Relaxed point defects in Ga3AlP4 (I-42m)

Each is one defect in a periodic cell, named by the atoms that it adds and removes. Nearby atoms may have rearranged, and its site needn't be the most stable one. Unless it was free, the lattice is the bulk crystal's, which may come from another functional.

Mg in place of one Ga atom (Al6Ga17MgP24, charge +1), loosely relaxed in r2SCAN:
48
Lattice="2.7296 -8.1888 -5.4589 2.7296 8.1888 -5.4589 8.1888 -2.7296 5.4589" pbc="T T T"
Ga 5.458 -2.731 -8.181
P 6.86 -4.077 -6.86
P 4.114 -1.294 -6.881
P 9.496 -1.33 -6.836
P 6.335 1.844 -6.583
P 4.557 3.6 -6.594
Al 5.492 -5.404 -5.517
Ga 2.789 -2.669 -5.539
Ga 8.163 -2.721 -5.454
Al 5.368 0.046 -5.381
Ga 2.781 2.624 -5.368
Al 5.561 5.373 -5.394
P 4.256 -3.918 -4.256
P 12.088 -1.515 -4.294
P 9.508 1.325 -4.157
P 4.043 6.774 -4.177
P 6.815 -6.787 -4.116
P 9.512 -4.115 -4.112
P 6.854 -1.299 -4.106
P 4.043 1.294 -3.924
P 6.882 4.12 -3.949
Mg 2.753 -5.494 -3.295
Ga 5.553 -8.342 -2.971
Ga 10.867 -2.745 -2.761
Ga 8.173 -5.45 -2.721
Ga 5.497 -2.667 -2.745
Ga 8.203 -0.002 -2.694
Ga 5.481 2.709 -2.692
Ga 2.697 -0.046 -2.6
P 9.574 -6.792 -1.383
P 6.821 -4.072 -1.367
P 9.582 4.014 -1.363
P 4.105 -1.409 -1.313
P 9.576 -1.374 -1.345
P 6.826 1.339 -1.331
P 1.342 1.375 -1.326
Al 8.169 -8.171 -0.087
Ga 10.882 5.435 -0.052
Ga 5.411 -5.342 0.032
Al 8.187 -2.723 0.009
Ga 5.463 -0.032 0.02
Al 8.182 2.696 0.026
P 9.605 -4.097 1.359
P 6.84 -1.363 1.395
P 9.592 1.351 1.355
Ga 8.072 -5.378 2.504
Ga 8.213 0.012 2.727
Ga 5.503 -2.702 2.781

Mg in place of one Ga atom (Al16Ga47MgP64, charge -1), relaxed in r2SCAN:
128
Lattice="0 -10.9183 -10.9178 -10.9183 0 -10.9178 10.9183 0 -10.9178" pbc="T T T"
P 1.421 -9.606 -28.601
Ga 2.735 -8.212 -27.287
P -1.362 -9.554 -25.939
P 4.111 -9.55 -25.921
P 1.367 -6.822 -25.937
Ga -2.722 -10.911 -24.569
Ga 2.732 -10.916 -24.571
Ga 0.003 -8.189 -24.576
Ga 2.727 -5.463 -24.569
P -4.097 -9.557 -23.201
P 1.365 -9.553 -23.199
P 6.811 -9.552 -23.214
P -1.361 -6.825 -23.2
P 4.101 -6.818 -23.201
P 1.37 -4.09 -23.201
Ga -5.464 -10.911 -21.826
Al -2.731 -8.19 -21.841
Al 2.736 -8.188 -21.841
Al 8.186 -8.216 -21.843
Ga 0.002 -5.454 -21.838
Ga 5.469 -5.464 -21.827
P -6.833 -9.551 -20.472
P -1.364 -9.555 -20.472
P 4.097 -9.551 -20.47
P 9.493 -9.614 -20.528
P -4.092 -6.826 -20.47
P 1.369 -6.822 -20.474
P 6.838 -6.825 -20.472
P -1.362 -4.092 -20.47
P 4.101 -4.089 -20.476
P 1.369 -1.355 -20.472
Ga -5.471 -8.187 -19.106
Ga 0.002 -8.188 -19.106
Ga 5.475 -8.189 -19.106
Ga -2.733 -5.453 -19.106
Ga 2.736 -5.453 -19.108
Ga 8.187 -5.454 -19.079
Ga 0 -2.714 -19.106
Ga 5.461 -2.728 -19.1
Ga 2.736 -0.003 -19.078
P 1.37 -9.552 -17.74
P 6.835 -9.553 -17.738
P -4.093 -9.55 -17.744
P -6.832 -6.822 -17.74
P -1.367 -6.823 -17.741
P 4.097 -6.826 -17.745
P 9.5 -6.77 -17.683
P -4.095 -4.089 -17.735
P 1.365 -4.09 -17.745
P 6.813 -4.081 -17.741
P -1.366 -1.356 -17.738
P 4.109 -1.377 -17.741
Al 5.467 -10.912 -16.383
Ga -2.732 -8.188 -16.371
Ga 2.737 -8.187 -16.372
Ga 8.186 -8.163 -16.369
Al -5.463 -5.464 -16.382
Al 0.001 -5.454 -16.378
Al 5.462 -5.457 -16.379
Al 10.897 -5.457 -16.375
Ga -2.722 -2.724 -16.378
Ga 2.732 -2.724 -16.376
Ga 8.191 -2.735 -16.375
Al 0.027 -0.003 -16.375
P -1.36 -9.553 -15.014
P 4.1 -9.556 -15.01
P -4.095 -6.818 -15.01
P 1.364 -6.823 -15.014
P 6.811 -6.825 -15.003
P -6.82 -4.094 -15.011
P -1.365 -4.093 -15.009
P 4.093 -4.096 -15.015
P 9.56 -4.085 -15.002
P -4.092 -1.363 -15.013
P 1.363 -1.374 -15.002
P 6.829 -1.364 -15.014
Ga 8.191 -5.461 -13.653
Ga 2.725 -10.909 -13.639
Ga -5.457 -8.19 -13.647
Ga 0.001 -8.186 -13.636
Ga 5.461 -8.183 -13.647
Ga -2.721 -5.465 -13.639
Ga 2.73 -5.458 -13.643
Ga -5.457 -2.727 -13.645
Ga 0.007 -2.728 -13.649
Ga 5.461 -2.73 -13.65
Ga 8.192 -0.001 -13.643
P 1.363 -9.552 -12.271
P -1.36 -6.822 -12.27
P 4.11 -6.824 -12.295
P -4.092 -4.095 -12.28
P 1.365 -4.078 -12.294
P 6.826 -4.098 -12.284
P -6.822 -1.36 -12.28
P -1.365 -1.367 -12.285
P 4.098 -1.36 -12.284
P 9.559 -1.38 -12.295
Al 2.736 -8.16 -10.924
Ga 0.031 -5.452 -10.919
Ga 5.458 -5.459 -10.917
Al -8.191 -2.722 -10.913
Al -2.72 -2.735 -10.914
Al 2.734 -2.728 -10.923
Al 8.189 -2.73 -10.922
Ga 0.003 -0.005 -10.919
Ga 5.465 0 -10.916
Ga 10.893 -0.006 -10.921
P 1.428 -6.765 -9.609
P -1.362 -4.102 -9.554
P 4.111 -4.077 -9.556
P -4.095 -1.37 -9.559
P 1.367 -1.367 -9.551
P 6.813 -1.381 -9.554
Mg 0.001 -8.189 -8.196
Ga 2.74 -5.45 -8.215
Ga 0.004 -2.743 -8.187
Ga 5.461 -2.729 -8.191
Ga -2.733 -0.005 -8.189
Ga 2.737 -0.004 -8.187
Ga 8.181 -0.007 -8.212
P 1.372 -4.102 -6.821
P -1.361 -1.367 -6.825
P 4.1 -1.369 -6.817
Ga 2.727 -2.734 -5.459
Al -5.458 -0.001 -5.461
Al 0.003 -0.003 -5.459
P 1.37 -1.364 -4.091
Ga -0.001 -2.73 -2.731
